Relaxed structures: KNaLiNiO2

In KNaLiNiO2, every K atom was replaced by Rb or Cs. Each began in the structure of KNaLiNiO2, and the atoms and the lattice relaxed within its symmetry.

RbNaLiNiO2 (I-4m2), spin-polarized, unstable to distortion according to a learned potential, relaxed in r2SCAN:
{"group": "I-4m2", "cell": {"a": 4.406, "c": 9.484}, "sites": [["Li", "2c", 0, 0.5, 0.25], ["Na", "2d", 0, 0.5, 0.75], ["Ni", "2b", 0, 0, 0.5], ["O", "4e", 0, 0, 0.3142], ["Rb", "2a", 0, 0, 0]]}

CsNaLiNiO2 (I-4m2), spin-polarized, unstable to distortion according to a learned potential, relaxed in r2SCAN:
{"group": "I-4m2", "cell": {"a": 4.451, "c": 9.805}, "sites": [["Cs", "2a", 0, 0, 0], ["Li", "2c", 0, 0.5, 0.25], ["Na", "2d", 0, 0.5, 0.75], ["Ni", "2b", 0, 0, 0.5], ["O", "4e", 0, 0, 0.3185]]}

RbNaLiNiO2 (I-4m2), held on the lattice of KNaLiNiO2, spin-polarized, relaxed in PBEsol:
{"group": "I-4m2", "cell": {"a": 4.381, "c": 9.109}, "sites": [["Li", "2c", 0, 0.5, 0.25], ["Na", "2d", 0, 0.5, 0.75], ["Ni", "2b", 0, 0, 0.5], ["O", "4e", 0, 0, 0.3082], ["Rb", "2a", 0, 0, 0]]}

RbNaLiNiO2 (I-4m2), held on the lattice of KNaLiNiO2, spin-polarized, relaxed in r2SCAN:
{"group": "I-4m2", "cell": {"a": 4.375, "c": 9.188}, "sites": [["Li", "2c", 0, 0.5, 0.25], ["Na", "2d", 0, 0.5, 0.75], ["Ni", "2b", 0, 0, 0.5], ["O", "4e", 0, 0, 0.3093], ["Rb", "2a", 0, 0, 0]]}
